Relaxed structures from a DFT study of Gd in place of Hf at the 180° domain wall on (100) in polar orthorhombic (Pca21) HfO2

They can include metastable forms and reference structures, such as a clean host or a free molecule. Learned potentials proposed many of the starting structures, and made any amorphous part.

The defect with the wall at one place (GdHf63O128, charge -1), relaxed in r2SCAN+rVV10:
192
Lattice="5.0433 5.0175 0 -5.0433 5.0175 0 -0.0796 -0.0986 41.7542" pbc="T T T"
Hf 0.086 4.921 0.166
Hf 0.085 9.938 0.167
O -2.798 5.769 0.623
O 2.246 5.769 0.623
O -1.254 3.393 1.27
O -1.254 8.41 1.27
O 1.266 3.589 1.373
O 1.266 8.606 1.373
O -0.48 0.775 1.957
O -0.48 5.793 1.957
Hf -2.415 4.877 2.436
Hf 2.629 4.877 2.435
Hf 0.058 2.556 2.774
Hf 0.058 7.573 2.774
O -3.09 6.615 3.249
O 1.953 6.615 3.249
O -1.178 3.932 3.859
O 3.866 3.932 3.859
O -3.705 3.916 3.981
O 1.338 3.916 3.981
O -0.597 1.577 4.535
O -0.597 6.595 4.535
Hf -2.446 2.55 5.037
Hf -2.446 7.568 5.037
Hf 0.079 4.877 5.384
Hf 0.079 9.894 5.384
O -3.118 5.852 5.882
O 1.925 5.852 5.882
O -1.183 3.504 6.446
O -1.183 8.522 6.446
O 1.338 3.507 6.588
O 1.338 8.525 6.588
O -0.595 0.835 7.146
O -0.595 5.852 7.146
Hf -2.443 4.878 7.651
Hf 2.6 4.878 7.651
Hf 0.08 2.55 7.995
Hf 0.08 7.568 7.995
O -3.113 6.598 8.492
O 1.931 6.598 8.492
O -1.181 3.922 9.049
O 3.862 3.922 9.049
O -3.704 3.925 9.186
O 1.339 3.925 9.187
O -0.582 1.585 9.77
O -0.582 6.602 9.77
Hf -2.441 2.554 10.263
Hf -2.441 7.572 10.263
Hf 0.088 4.878 10.605
Hf 0.088 9.896 10.605
O -3.083 5.826 11.077
O 1.961 5.826 11.077
O -1.188 3.53 11.657
O -1.187 8.547 11.657
O 1.332 3.486 11.766
O 1.332 8.503 11.765
O -0.49 0.792 12.43
O -0.49 5.81 12.429
Hf -2.446 4.89 12.867
Hf 2.597 4.89 12.867
Hf 0.114 2.57 13.196
Hf 0.114 7.587 13.196
O -2.813 6.735 13.572
O 2.229 6.735 13.572
O -1.284 3.79 14.314
O 3.759 3.791 14.314
O -3.806 4.13 14.316
O 1.237 4.13 14.318
O 0.245 1.714 15.057
O 0.244 6.73 15.056
Hf 2.368 2.566 15.469
Hf 2.368 7.584 15.469
Hf -0.122 4.888 15.799
Hf 4.921 4.889 15.799
O -2.077 5.803 16.195
O 2.967 5.803 16.196
O 1.142 3.478 16.872
O 1.141 8.497 16.866
O -1.381 3.528 16.974
O -1.382 8.546 16.971
O 0.517 0.81 17.549
O 0.517 5.826 17.548
Hf -2.658 4.87 18.061
Hf 2.386 4.87 18.061
Hf -0.131 2.548 18.405
Hf -0.131 7.566 18.401
O -1.991 6.602 18.854
O 3.055 6.6 18.855
O -3.913 3.924 19.438
O 1.131 3.926 19.453
O -1.391 3.913 19.589
O 3.652 3.918 19.582
O 0.545 1.575 20.135
O 0.543 6.583 20.127
Hf 2.391 2.55 20.67
Hf 2.385 7.568 20.67
Hf -0.131 4.877 21.02
Hf 4.909 4.884 21.018
O -1.974 5.85 21.479
O 3.067 5.858 21.493
O 1.116 8.52 22.015
O 1.128 3.494 22.061
O -1.402 3.507 22.204
O -1.395 8.515 22.176
O 0.559 5.857 22.737
O 0.535 0.833 22.76
Hf -2.663 4.855 23.278
Hf 2.402 4.869 23.289
Hf -0.163 7.537 23.617
Hf -0.126 2.574 23.651
O -1.973 6.53 24.12
O 3.116 6.54 24.174
O -3.883 3.829 24.589
O 3.581 3.833 24.743
O 1.107 4.024 24.678
O -1.401 3.906 24.842
O 0.605 1.72 25.343
O 0.469 6.623 25.415
Hf 2.382 2.555 25.905
Hf 2.343 7.571 25.92
Gd 4.889 4.907 26.216
Hf -0.155 4.88 26.258
O -2.041 5.827 26.754
O 2.859 5.863 26.807
O 1.101 3.517 27.311
O 1.154 8.431 27.416
O -1.397 3.491 27.467
O -1.47 8.474 27.54
O 0.594 0.881 28.136
O 0.427 5.806 28.08
Hf -2.668 4.87 28.537
Hf 2.335 4.873 28.533
Hf -0.152 2.552 28.881
Hf -0.158 7.57 28.884
O 3.055 6.576 29.418
O -1.988 6.561 29.451
O -3.932 3.927 29.985
O 1.106 3.906 29.962
O -1.415 3.916 30.12
O 3.628 3.916 30.127
O 0.51 1.592 30.711
O 0.544 6.583 30.673
Hf -2.67 2.54 31.147
Hf 2.368 2.535 31.151
Hf -0.15 4.874 31.492
Hf 4.896 4.874 31.492
O -1.982 5.854 32.047
O 3.052 5.854 32.041
O 1.114 3.515 32.58
O 1.115 8.521 32.584
O -1.407 3.498 32.73
O -1.409 8.517 32.734
O 0.535 0.828 33.296
O 0.53 5.85 33.288
Hf -2.666 4.874 33.766
Hf 2.376 4.878 33.763
Hf -0.143 2.546 34.104
Hf -0.144 7.566 34.106
O 3.059 6.585 34.648
O -1.985 6.583 34.65
O -3.925 3.911 35.193
O 1.117 3.911 35.19
O -1.403 3.922 35.337
O 3.639 3.923 35.337
O 0.533 1.572 35.906
O 0.535 6.588 35.904
Hf -2.664 2.544 36.375
Hf 2.378 2.544 36.375
Hf -0.138 4.87 36.721
Hf 4.905 4.871 36.721
O -1.983 5.849 37.255
O 3.059 5.849 37.255
O 1.121 3.51 37.802
O 1.121 8.527 37.803
O -1.407 3.489 37.924
O -1.407 8.506 37.925
O 0.509 0.807 38.539
O 0.509 5.825 38.538
Hf -2.642 4.869 38.984
Hf 2.401 4.869 38.984
Hf -0.166 2.547 39.324
Hf -0.165 7.564 39.324
O -2.096 6.644 39.831
O 2.947 6.644 39.831
O -3.852 3.839 40.41
O 1.191 3.839 40.41
O -1.333 4.027 40.515
O 3.71 4.027 40.515
O 0.226 1.658 41.162
O 0.227 6.676 41.162
Hf -2.669 2.506 41.592
Hf 2.374 2.506 41.592

The defect with the wall at one place (GdHf63O128, charge -1), relaxed in r2SCAN+rVV10:
192
Lattice="5.0433 5.0175 0 -5.0433 5.0175 0 -0.0796 -0.0986 41.7542" pbc="T T T"
Hf -4.952 4.926 0.158
Hf 0.09 4.926 0.158
O -2.804 5.772 0.591
O 2.237 5.772 0.591
O -1.248 3.403 1.238
O -1.248 8.421 1.238
O 1.271 3.591 1.343
O 1.271 8.61 1.343
O -0.485 0.787 1.921
O -0.484 5.803 1.922
Hf -2.416 4.884 2.426
Hf 2.627 4.884 2.426
Hf 0.06 2.562 2.765
Hf 0.06 7.579 2.765
O -3.092 6.622 3.215
O 1.952 6.623 3.215
O -1.177 3.941 3.829
O 3.866 3.941 3.827
O -3.705 3.921 3.951
O 1.339 3.921 3.951
O -0.602 1.582 4.497
O -0.602 6.599 4.497
Hf -2.447 2.56 5.028
Hf -2.447 7.577 5.028
Hf 0.078 4.886 5.375
Hf 0.078 9.904 5.374
O -3.122 5.861 5.849
O 1.921 5.861 5.848
O -1.184 3.509 6.417
O -1.184 8.528 6.412
O 1.337 3.52 6.564
O 1.338 8.537 6.561
O -0.605 0.849 7.103
O -0.606 5.865 7.101
Hf -2.445 4.885 7.644
Hf 2.599 4.885 7.643
Hf 0.076 2.555 7.988
Hf 0.076 7.573 7.984
O -3.127 6.598 8.464
O 1.919 6.601 8.463
O -1.183 3.932 9.024
O 3.862 3.93 9.009
O -3.705 3.928 9.169
O 1.337 3.924 9.176
O -0.609 1.578 9.713
O -0.607 6.586 9.705
Hf -2.447 2.559 10.256
Hf -2.441 7.577 10.256
Hf -4.962 4.896 10.602
Hf 0.078 4.888 10.604
O -3.126 5.871 11.086
O 1.913 5.864 11.073
O -1.181 3.507 11.641
O -1.169 8.533 11.595
O 1.349 3.518 11.792
O 1.342 8.526 11.763
O -0.593 0.847 12.343
O -0.617 5.871 12.32
Hf -2.456 4.88 12.875
Hf 2.609 4.867 12.864
Hf 0.071 2.585 13.236
Hf 0.108 7.547 13.203
O 1.915 6.539 13.709
O -3.172 6.55 13.762
O 3.828 3.839 14.173
O -3.636 3.843 14.33
O -1.161 4.033 14.262
O 1.346 3.916 14.429
O -0.662 1.729 14.927
O -0.526 6.632 15.001
Hf -2.437 2.566 15.491
Hf -2.398 7.581 15.506
Gd -4.946 4.917 15.802
Hf 0.1 4.891 15.845
O 1.985 5.837 16.341
O -2.916 5.873 16.393
O -1.157 3.527 16.897
O -1.211 8.442 17.003
O 1.341 3.501 17.053
O 1.413 8.484 17.125
O -0.649 0.89 17.725
O -0.483 5.816 17.668
Hf -2.392 4.883 18.118
Hf 2.611 4.88 18.123
Hf 0.096 2.563 18.468
Hf 0.102 7.58 18.47
O -3.108 6.589 19.003
O 1.934 6.573 19.036
O -1.162 3.917 19.549
O 3.875 3.937 19.572
O -3.685 3.929 19.708
O 1.358 3.929 19.703
O -0.561 1.605 20.305
O -0.594 6.596 20.267
Hf -2.425 2.546 20.736
Hf -2.43 7.569 20.732
Hf -4.949 4.883 21.078
Hf 0.097 4.884 21.079
O -3.098 5.857 21.62
O 1.937 5.858 21.628
O -1.17 3.526 22.168
O -1.171 8.533 22.171
O 1.351 3.504 22.303
O 1.352 8.522 22.305
O -0.571 0.826 22.907
O -0.568 5.849 22.898
Hf -2.43 4.884 23.346
Hf 2.612 4.881 23.35
Hf 0.094 2.561 23.688
Hf 0.095 7.58 23.689
O -3.079 6.624 24.203
O 1.965 6.622 24.206
O -1.181 3.903 24.781
O 3.861 3.902 24.785
O -3.705 3.954 24.884
O 1.338 3.953 24.883
O -0.485 1.63 25.559
O -0.488 6.645 25.558
Hf -2.441 2.543 25.951
Hf -2.442 7.559 25.952
Hf -4.933 4.865 26.281
Hf 0.111 4.865 26.281
O -2.81 5.718 26.697
O 2.237 5.718 26.697
O 1.241 3.301 27.436
O -1.281 3.641 27.441
O 1.241 8.318 27.436
O -1.281 8.657 27.441
O 0.248 0.696 28.182
O 0.25 5.713 28.181
Hf -2.682 4.861 28.555
Hf 2.363 4.861 28.555
Hf -0.12 2.541 28.883
Hf -0.12 7.558 28.883
O -2.076 6.637 29.325
O 2.967 6.638 29.326
O -3.9 3.945 29.988
O 1.144 3.945 29.988
O -1.38 3.901 30.097
O 3.664 3.901 30.097
O 0.515 1.605 30.677
O 0.515 6.622 30.677
Hf -2.656 2.552 31.145
Hf 2.387 2.552 31.145
Hf -0.127 4.877 31.487
Hf 4.916 4.877 31.487
O -1.987 5.846 31.985
O 3.056 5.846 31.985
O 1.135 3.506 32.567
O 1.135 8.523 32.567
O -1.388 3.509 32.705
O -1.388 8.526 32.705
O 0.543 0.833 33.263
O 0.543 5.85 33.263
Hf -2.65 4.881 33.755
Hf 2.393 4.88 33.755
Hf -0.127 2.552 34.099
Hf -0.127 7.57 34.099
O -1.975 6.596 34.609
O 3.068 6.596 34.609
O -3.909 3.923 35.165
O 1.134 3.923 35.165
O -1.388 3.927 35.308
O 3.655 3.927 35.308
O 0.546 1.579 35.873
O 0.546 6.596 35.873
Hf -2.652 2.554 36.366
Hf 2.392 2.554 36.366
Hf -0.127 4.88 36.713
Hf 4.916 4.88 36.713
O -1.976 5.854 37.22
O 3.067 5.854 37.22
O 1.131 3.515 37.772
O 1.131 8.533 37.772
O -1.397 3.499 37.895
O -1.397 8.516 37.895
O 0.515 0.816 38.505
O 0.516 5.833 38.506
Hf -2.634 4.875 38.976
Hf 2.41 4.875 38.976
Hf -0.161 2.554 39.314
Hf -0.161 7.571 39.314
O -2.096 6.655 39.797
O 2.948 6.655 39.797
O -3.844 3.843 40.38
O 1.199 3.843 40.38
O -1.324 4.037 40.483
O 3.719 4.038 40.483
O 0.223 1.663 41.13
O 0.221 6.68 41.131
Hf -2.665 2.51 41.583
Hf 2.379 2.51 41.583

The defect with the wall at one place (GdHf63O128, charge -1), relaxed in r2SCAN+rVV10:
192
Lattice="5.0433 5.0175 0 -5.0433 5.0175 0 -0.0796 -0.0986 41.7542" pbc="T T T"
Hf 0.086 4.921 0.163
Hf 0.086 9.938 0.163
O -2.804 5.768 0.607
O 2.241 5.768 0.607
O -1.253 3.395 1.255
O -1.253 8.413 1.254
O 1.267 3.588 1.358
O 1.267 8.605 1.358
O -0.484 0.778 1.94
O -0.484 5.796 1.94
Hf -2.417 4.878 2.431
Hf 2.626 4.878 2.431
Hf 0.057 2.556 2.77
Hf 0.057 7.574 2.77
O -3.092 6.617 3.232
O 1.951 6.617 3.231
O -1.179 3.934 3.844
O 3.864 3.934 3.844
O -3.707 3.916 3.965
O 1.337 3.916 3.965
O -0.6 1.577 4.517
O -0.6 6.595 4.517
Hf -2.448 2.553 5.032
Hf -2.448 7.57 5.032
Hf 0.077 4.879 5.379
Hf 0.077 9.896 5.379
O -3.119 5.852 5.864
O 1.924 5.852 5.864
O -1.185 3.504 6.43
O -1.185 8.521 6.43
O 1.336 3.509 6.573
O 1.336 8.527 6.572
O -0.597 0.837 7.128
O -0.597 5.854 7.128
Hf -2.445 4.878 7.646
Hf 2.598 4.878 7.646
Hf 0.079 2.55 7.991
Hf 0.079 7.568 7.99
O -3.113 6.6 8.473
O 1.93 6.6 8.473
O -1.183 3.924 9.033
O 3.861 3.924 9.033
O -3.706 3.925 9.17
O 1.338 3.924 9.172
O -0.582 1.585 9.752
O -0.584 6.602 9.751
Hf -2.442 2.556 10.259
Hf -2.443 7.573 10.258
Hf 0.088 4.881 10.601
Hf 0.087 9.897 10.6
O -3.083 5.826 11.059
O 1.963 5.825 11.059
O -1.188 3.529 11.641
O -1.189 8.548 11.64
O 1.331 8.503 11.748
O 1.331 3.487 11.753
O -0.49 0.796 12.412
O -0.49 5.812 12.409
Hf -2.447 4.89 12.861
Hf 2.596 4.889 12.864
Hf 0.117 2.57 13.193
Hf 0.113 7.59 13.191
O -2.813 6.738 13.553
O 2.229 6.734 13.556
O -1.283 3.79 14.3
O 3.759 3.794 14.297
O -3.809 4.131 14.293
O 1.236 4.129 14.31
O 0.251 1.714 15.047
O 0.239 6.719 15.034
Hf 2.367 2.563 15.465
Hf 2.366 7.584 15.46
Hf -0.125 4.886 15.799
Hf 4.92 4.891 15.799
O -2.079 5.797 16.175
O 2.97 5.811 16.191
O 1.127 8.494 16.826
O 1.141 3.472 16.873
O -1.385 8.532 16.939
O -1.391 3.523 16.967
O 0.524 5.827 17.536
O 0.5 0.802 17.561
Hf -2.666 4.849 18.05
Hf 2.397 4.866 18.059
Hf -0.125 2.576 18.423
Hf -0.158 7.543 18.388
O -1.99 6.544 18.861
O 3.094 6.556 18.917
O -3.876 3.834 19.374
O 3.586 3.835 19.51
O 1.116 4.026 19.463
O -1.395 3.908 19.609
O 0.597 1.727 20.12
O 0.461 6.63 20.19
Hf 2.381 2.558 20.672
Hf 2.345 7.573 20.689
Hf -0.15 4.881 21.029
Gd 4.895 4.905 20.988
O -2.043 5.825 21.515
O 2.858 5.859 21.567
O 1.106 3.515 22.085
O -1.393 3.492 22.235
O 1.16 8.43 22.189
O -1.466 8.474 22.308
O 0.597 0.879 22.908
O 0.43 5.806 22.85
Hf -2.664 4.87 23.305
Hf 2.339 4.873 23.301
Hf -0.148 2.553 23.651
Hf -0.154 7.571 23.653
O -1.985 6.561 24.219
O 3.057 6.578 24.185
O 1.11 3.908 24.732
O -3.928 3.928 24.755
O -1.411 3.916 24.889
O 3.631 3.916 24.896
O 0.547 6.584 25.442
O 0.513 1.594 25.481
Hf 2.372 2.536 25.921
Hf 2.377 7.559 25.916
Hf -0.147 4.875 26.261
Hf 4.899 4.875 26.261
O -1.979 5.856 26.817
O 3.056 5.855 26.81
O 1.117 3.515 27.349
O 1.118 8.522 27.352
O -1.405 3.501 27.502
O -1.407 8.519 27.505
O 0.539 0.829 28.063
O 0.535 5.851 28.055
Hf -2.664 4.875 28.536
Hf 2.378 4.879 28.533
Hf -0.14 2.546 28.873
Hf -0.141 7.566 28.875
O -1.98 6.582 29.422
O 3.064 6.584 29.42
O -3.924 3.912 29.962
O 1.119 3.912 29.958
O -1.402 3.918 30.112
O 3.64 3.919 30.113
O 0.54 1.571 30.666
O 0.543 6.586 30.664
Hf -2.661 2.542 31.148
Hf 2.381 2.543 31.147
Hf -0.138 4.874 31.488
Hf 4.906 4.874 31.489
O -1.976 5.854 32.028
O 3.066 5.854 32.028
O 1.122 3.508 32.568
O 1.122 8.525 32.569
O -1.4 3.501 32.72
O -1.4 8.518 32.72
O 0.543 0.833 33.275
O 0.543 5.851 33.274
Hf -2.658 4.877 33.761
Hf 2.385 4.877 33.761
Hf -0.137 2.547 34.103
Hf -0.137 7.564 34.103
O -1.978 6.586 34.634
O 3.065 6.586 34.634
O -3.92 3.913 35.177
O 1.123 3.913 35.177
O -1.398 3.923 35.324
O 3.645 3.923 35.324
O 0.54 1.571 35.888
O 0.54 6.589 35.888
Hf -2.66 2.547 36.372
Hf 2.384 2.547 36.372
Hf -0.134 4.873 36.718
Hf 4.909 4.873 36.718
O -1.98 5.85 37.24
O 3.063 5.85 37.239
O 1.124 3.511 37.787
O 1.124 8.528 37.787
O -1.404 3.492 37.91
O -1.404 8.509 37.911
O 0.511 0.81 38.522
O 0.511 5.827 38.522
Hf -2.64 4.87 38.981
Hf 2.403 4.87 38.981
Hf -0.165 2.548 39.319
Hf -0.165 7.566 39.32
O -2.097 6.647 39.815
O 2.946 6.647 39.815
O -3.85 3.839 40.395
O 1.193 3.838 40.395
O -1.331 4.03 40.5
O 3.713 4.03 40.5
O 0.222 1.658 41.147
O 0.223 6.676 41.147
Hf -2.669 2.506 41.588
Hf 2.374 2.505 41.588

The defect with the wall at one place (GdHf63O128, charge -1), relaxed in r2SCAN+rVV10:
192
Lattice="5.0433 5.0175 0 -5.0433 5.0175 0 -0.0796 -0.0986 41.7542" pbc="T T T"
Hf 0.086 4.919 0.163
Hf 0.086 9.936 0.163
O -2.806 5.766 0.608
O 2.238 5.765 0.608
O -1.254 3.392 1.254
O -1.254 8.41 1.254
O 1.266 3.585 1.359
O 1.266 8.602 1.359
O -0.486 0.775 1.94
O -0.486 5.792 1.939
Hf -2.418 4.874 2.431
Hf 2.625 4.874 2.431
Hf 0.056 2.553 2.77
Hf 0.056 7.57 2.77
O -3.095 6.612 3.232
O 1.948 6.612 3.232
O -1.181 3.93 3.844
O 3.863 3.93 3.844
O -3.708 3.911 3.967
O 1.335 3.911 3.967
O -0.603 1.572 4.516
O -0.603 6.59 4.516
Hf -2.45 2.547 5.033
Hf -2.45 7.565 5.033
Hf 0.075 4.874 5.38
Hf 0.075 9.892 5.38
O -3.124 5.849 5.866
O 1.919 5.849 5.866
O -1.187 3.498 6.43
O -1.187 8.516 6.43
O 1.334 3.506 6.577
O 1.334 8.523 6.576
O -0.605 0.833 7.123
O -0.605 5.85 7.122
Hf -2.448 4.873 7.648
Hf 2.595 4.873 7.648
Hf 0.073 2.543 7.991
Hf 0.073 7.561 7.99
O -3.124 6.589 8.478
O 1.918 6.588 8.478
O -1.186 3.918 9.034
O 3.857 3.918 9.034
O -3.709 3.915 9.18
O 1.335 3.914 9.182
O -0.602 1.567 9.734
O -0.602 6.585 9.734
Hf -2.448 2.546 10.261
Hf -2.448 7.563 10.261
Hf 0.079 4.875 10.605
Hf 0.078 9.891 10.603
O -3.117 5.841 11.082
O 1.929 5.841 11.083
O -1.183 3.501 11.64
O -1.183 8.519 11.64
O 1.337 3.501 11.783
O 1.335 8.515 11.778
O -0.586 0.824 12.359
O -0.585 5.842 12.357
Hf -2.444 4.868 12.872
Hf 2.602 4.867 12.874
Hf 0.089 2.541 13.216
Hf 0.084 7.562 13.216
O -3.079 6.619 13.663
O 1.956 6.614 13.67
O -1.187 3.895 14.249
O 3.854 3.892 14.249
O -3.716 3.943 14.353
O 1.333 3.934 14.368
O -0.482 1.615 15.021
O -0.5 6.616 15.018
Hf -2.448 2.538 15.469
Hf -2.452 7.546 15.478
Hf -4.93 4.855 15.817
Hf 0.125 4.853 15.808
O -2.843 5.706 16.168
O 2.243 5.71 16.168
O 1.241 3.295 16.932
O -1.287 3.637 16.909
O 1.227 8.3 16.884
O -1.282 8.632 16.894
O 0.22 0.69 17.684
O 0.25 5.709 17.654
Hf -2.67 4.834 18.07
Hf 2.382 4.86 18.083
Hf -0.117 2.562 18.43
Hf -0.142 7.537 18.402
O -2.086 6.586 18.814
O 2.987 6.615 18.861
O -3.863 3.857 19.405
O 3.599 3.824 19.504
O 1.137 4.043 19.497
O -1.379 3.905 19.601
O 0.548 1.766 20.16
O 0.433 6.656 20.215
Hf 2.373 2.567 20.673
Hf 2.348 7.585 20.695
Hf -0.147 4.885 21.032
Gd 4.899 4.903 20.991
O -2.059 5.82 21.498
O 2.847 5.854 21.548
O 1.109 3.52 22.1
O -1.391 3.499 22.234
O 1.164 8.433 22.2
O -1.465 8.478 22.305
O 0.592 0.88 22.915
O 0.425 5.809 22.855
Hf -2.664 4.877 23.306
Hf 2.34 4.878 23.299
Hf -0.144 2.56 23.652
Hf -0.153 7.577 23.655
O -1.987 6.57 24.216
O 3.054 6.586 24.179
O 1.114 3.917 24.736
O -3.925 3.936 24.758
O -1.409 3.922 24.888
O 3.634 3.923 24.894
O 0.546 6.592 25.444
O 0.513 1.602 25.483
Hf -2.665 2.547 25.915
Hf 2.374 2.542 25.921
Hf -0.144 4.881 26.261
Hf 4.901 4.881 26.261
O -1.978 5.861 26.816
O 3.056 5.86 26.809
O 1.119 3.519 27.35
O 1.12 8.526 27.353
O -1.403 3.506 27.501
O -1.404 8.524 27.504
O 0.54 0.833 28.064
O 0.536 5.855 28.055
Hf -2.663 4.879 28.536
Hf 2.379 4.883 28.532
Hf -0.138 2.551 28.873
Hf -0.139 7.57 28.874
O -1.978 6.586 29.421
O 3.066 6.588 29.419
O -3.922 3.916 29.962
O 1.121 3.916 29.959
O -1.401 3.922 30.112
O 3.642 3.923 30.113
O 0.541 1.575 30.666
O 0.544 6.59 30.664
Hf -2.66 2.545 31.147
Hf 2.383 2.546 31.147
Hf -0.136 4.877 31.488
Hf 4.907 4.877 31.488
O -1.976 5.857 32.028
O 3.067 5.857 32.028
O 1.123 3.51 32.568
O 1.123 8.527 32.569
O -1.399 3.503 32.719
O -1.399 8.521 32.72
O 0.544 0.836 33.274
O 0.544 5.853 33.274
Hf -2.657 4.879 33.761
Hf 2.386 4.879 33.761
Hf -0.137 2.549 34.102
Hf -0.137 7.566 34.102
O -1.977 6.588 34.634
O 3.066 6.588 34.633
O -3.919 3.915 35.176
O 1.124 3.914 35.176
O -1.397 3.924 35.324
O 3.646 3.924 35.324
O 0.54 1.572 35.888
O 0.541 6.59 35.888
Hf -2.659 2.547 36.371
Hf 2.384 2.547 36.371
Hf -0.134 4.874 36.718
Hf 4.909 4.874 36.718
O -1.98 5.85 37.239
O 3.063 5.85 37.239
O 1.124 3.511 37.787
O 1.124 8.528 37.787
O -1.403 3.491 37.91
O -1.403 8.509 37.91
O 0.511 0.809 38.522
O 0.511 5.827 38.522
Hf -2.64 4.869 38.981
Hf 2.404 4.869 38.981
Hf -0.165 2.547 39.319
Hf -0.165 7.565 39.32
O -2.097 6.646 39.815
O 2.946 6.646 39.815
O -3.85 3.837 40.395
O 1.193 3.837 40.395
O -1.331 4.029 40.5
O 3.713 4.029 40.5
O 0.222 1.656 41.146
O 0.223 6.674 41.146
Hf -2.67 2.503 41.588
Hf 2.373 2.503 41.588

The defect with the wall at one place (GdHf63O128, charge -1), relaxed in r2SCAN+rVV10:
192
Lattice="5.0433 5.0175 0 -5.0433 5.0175 0 -0.0796 -0.0986 41.7542" pbc="T T T"
Hf 0.085 4.92 0.162
Hf 0.085 9.938 0.163
O -2.808 5.766 0.608
O 2.236 5.766 0.608
O -1.256 3.393 1.254
O -1.256 8.41 1.254
O 1.263 3.586 1.359
O 1.263 8.603 1.359
O -0.488 0.775 1.94
O -0.489 5.793 1.939
Hf -2.421 4.874 2.431
Hf 2.623 4.874 2.431
Hf 0.053 2.553 2.77
Hf 0.052 7.57 2.769
O -3.099 6.612 3.232
O 1.945 6.612 3.232
O -1.184 3.929 3.844
O 3.859 3.929 3.844
O -3.712 3.911 3.967
O 1.332 3.911 3.967
O -0.608 1.571 4.515
O -0.608 6.589 4.515
Hf -2.455 2.546 5.033
Hf -2.454 7.564 5.033
Hf 0.07 4.873 5.379
Hf 0.07 9.891 5.379
O -3.13 5.848 5.866
O 1.914 5.848 5.866
O -1.192 3.497 6.43
O -1.192 8.515 6.43
O 1.329 3.505 6.578
O 1.329 8.523 6.577
O -0.613 0.832 7.121
O -0.613 5.849 7.121
Hf -2.454 4.871 7.648
Hf 2.59 4.872 7.648
Hf 0.067 2.542 7.99
Hf 0.067 7.559 7.99
O -3.134 6.584 8.48
O 1.909 6.584 8.48
O -1.193 3.915 9.034
O 3.85 3.915 9.034
O -3.715 3.911 9.184
O 1.329 3.91 9.185
O -0.614 1.563 9.728
O -0.615 6.58 9.728
Hf -2.456 2.542 10.262
Hf -2.456 7.559 10.261
Hf 0.068 4.872 10.603
Hf 0.068 9.891 10.604
O -3.132 5.843 11.087
O 1.911 5.844 11.088
O -1.191 3.497 11.642
O -1.192 8.515 11.639
O 1.327 3.5 11.792
O 1.329 8.517 11.789
O -0.61 0.832 12.342
O -0.61 5.848 12.338
Hf -2.454 4.868 12.874
Hf 2.589 4.865 12.874
Hf 0.073 2.538 13.22
Hf 0.071 7.554 13.217
O -3.123 6.593 13.687
O 1.921 6.586 13.694
O 3.854 3.909 14.243
O -1.189 3.909 14.251
O -3.714 3.914 14.383
O 1.329 3.916 14.396
O -0.591 1.567 14.975
O -0.589 6.583 14.962
Hf -2.451 2.542 15.482
Hf -2.45 7.563 15.487
Hf -4.955 4.867 15.827
Hf 0.081 4.869 15.84
O -3.082 5.811 16.262
O 1.953 5.815 16.295
O -1.189 8.532 16.841
O -1.199 3.516 16.861
O 1.32 3.466 16.984
O 1.326 8.472 16.951
O -0.514 5.816 17.63
O -0.451 0.747 17.666
Hf -2.474 4.877 18.079
Hf 2.609 4.855 18.088
Hf 0.069 2.573 18.441
Hf 0.13 7.568 18.425
O -2.96 6.662 18.825
O 2.363 6.705 18.819
O -1.285 3.899 19.535
O -3.766 4.018 19.467
O 1.242 4.167 19.532
O -1.352 8.655 19.459
O 0.286 6.721 20.289
O 0.154 1.944 20.354
Hf -2.643 2.587 20.709
Hf 2.289 2.564 20.703
Hf -0.115 4.9 21.033
Gd 4.908 4.892 21.003
O -2.129 5.805 21.445
O 2.791 5.823 21.515
O 1.124 3.522 22.145
O -1.374 3.54 22.241
O 1.19 8.415 22.213
O -1.456 8.488 22.297
O 0.58 0.865 22.93
O 0.409 5.8 22.874
Hf -2.661 4.881 23.308
Hf 2.348 4.883 23.307
Hf -0.146 7.582 23.649
Hf -0.139 2.565 23.656
O -1.995 6.584 24.203
O 3.052 6.603 24.166
O 1.122 3.925 24.747
O -3.916 3.943 24.763
O -1.402 3.927 24.892
O 3.642 3.93 24.892
O 0.545 6.602 25.447
O 0.514 1.611 25.487
Hf 2.38 2.549 25.92
Hf -2.661 2.554 25.916
Hf -0.137 4.886 26.263
Hf 4.908 4.886 26.262
O -1.976 5.865 26.813
O 3.058 5.863 26.804
O 1.126 3.522 27.355
O 1.127 8.531 27.355
O -1.397 3.511 27.502
O -1.397 8.529 27.503
O 0.543 0.836 28.066
O 0.541 5.859 28.057
Hf -2.657 4.884 28.536
Hf 2.385 4.887 28.532
Hf -0.132 2.556 28.873
Hf -0.133 7.575 28.875
O -1.974 6.591 29.421
O 3.07 6.593 29.418
O -3.917 3.921 29.963
O 1.127 3.922 29.96
O -1.396 3.927 30.112
O 3.647 3.928 30.113
O 0.546 1.579 30.667
O 0.547 6.595 30.665
Hf -2.655 2.55 31.148
Hf 2.388 2.551 31.147
Hf -0.132 4.881 31.488
Hf 4.911 4.882 31.489
O -1.972 5.861 32.028
O 3.071 5.861 32.028
O 1.127 3.514 32.569
O 1.127 8.531 32.569
O -1.395 3.507 32.72
O -1.395 8.525 32.72
O 0.547 0.839 33.275
O 0.547 5.857 33.275
Hf -2.654 4.882 33.761
Hf 2.389 4.882 33.761
Hf -0.134 2.552 34.102
Hf -0.134 7.57 34.102
O -1.975 6.591 34.634
O 3.069 6.591 34.634
O -3.917 3.918 35.177
O 1.126 3.918 35.177
O -1.395 3.927 35.324
O 3.648 3.927 35.324
O 0.542 1.575 35.889
O 0.542 6.593 35.889
Hf -2.658 2.55 36.372
Hf 2.386 2.55 36.372
Hf -0.133 4.877 36.718
Hf 4.911 4.877 36.718
O -1.979 5.853 37.24
O 3.064 5.853 37.24
O 1.124 3.513 37.787
O 1.124 8.531 37.787
O -1.403 3.494 37.91
O -1.403 8.511 37.91
O 0.512 0.812 38.523
O 0.512 5.829 38.523
Hf -2.64 4.871 38.981
Hf 2.403 4.871 38.981
Hf -0.166 2.549 39.319
Hf -0.166 7.567 39.32
O -2.097 6.648 39.816
O 2.945 6.648 39.815
O -3.851 3.839 40.395
O 1.193 3.838 40.395
O -1.332 4.031 40.5
O 3.712 4.03 40.5
O 0.221 1.658 41.147
O 0.223 6.675 41.146
Hf -2.672 2.504 41.588
Hf 2.371 2.504 41.588
